Relaxed structures: Fm-3m Au(100) on P4/nmm NdOCl(001)

2 cells of Au(100) on 1 of NdOCl(001), with [010] along [100]; the film is strained by −2.0% and −2.0% in the plane and +3.0% along its normal. The learned potential PET-MAD placed the film on the substrate, for up to three pairs of terminations. DFT then relaxed up to 6 Å on each side of the interface, with the rest of the substrate held and the rest of the film rigid, and the same atoms of each slab alone.

The interface (Au12Cl6Nd6O6), relaxed in r2SCAN+rVV10:
30
Lattice="4.0312 0 0 0 4.0312 0 0 0 46.08" pbc="T T F"
Cl 2.015 0.002 6.843
Nd 0.002 2.016 8.281
O 0.005 0.001 9.526
O 2.02 2.016 9.524
Nd 2.018 0.002 10.763
Cl 0 2.016 12.155
Cl 2.016 0 13.888
Nd 0 2.016 15.218
O 0 0 16.404
O 2.016 2.016 16.404
Nd 2.016 0 17.59
Cl 0 2.016 18.921
Cl 2.016 0 20.653
Nd 4.027 2.013 21.989
O 2.011 2.013 23.175
O 4.027 4.029 23.175
Nd 2.011 4.029 24.361
Cl 4.024 2.014 25.71
Au 1.813 0.045 28.627
Au 3.824 2.061 28.627
Au 3.826 0.044 30.724
Au 1.81 2.06 30.725
Au 3.824 2.058 32.846
Au 1.808 0.042 32.866
Au 3.822 0.041 34.972
Au 1.807 2.057 34.972
Au 1.803 0.036 37.104
Au 3.818 2.051 37.104
Au 3.819 0.036 39.224
Au 1.804 2.051 39.224

The strained slab of Fm-3m Au(100) alone (Au12), relaxed in r2SCAN+rVV10:
12
Lattice="4.0312 0 0 0 4.0312 0 0 0 24" pbc="T T F"
Au 1.798 0.031 6.72
Au 3.813 2.047 6.72
Au 3.813 0.032 8.812
Au 1.797 2.047 8.812
Au 1.798 0.032 10.944
Au 3.813 2.048 10.944
Au 3.817 0.035 13.059
Au 1.802 2.05 13.059
Au 1.798 0.03 15.191
Au 3.813 2.045 15.191
Au 3.814 0.03 17.311
Au 1.799 2.045 17.311
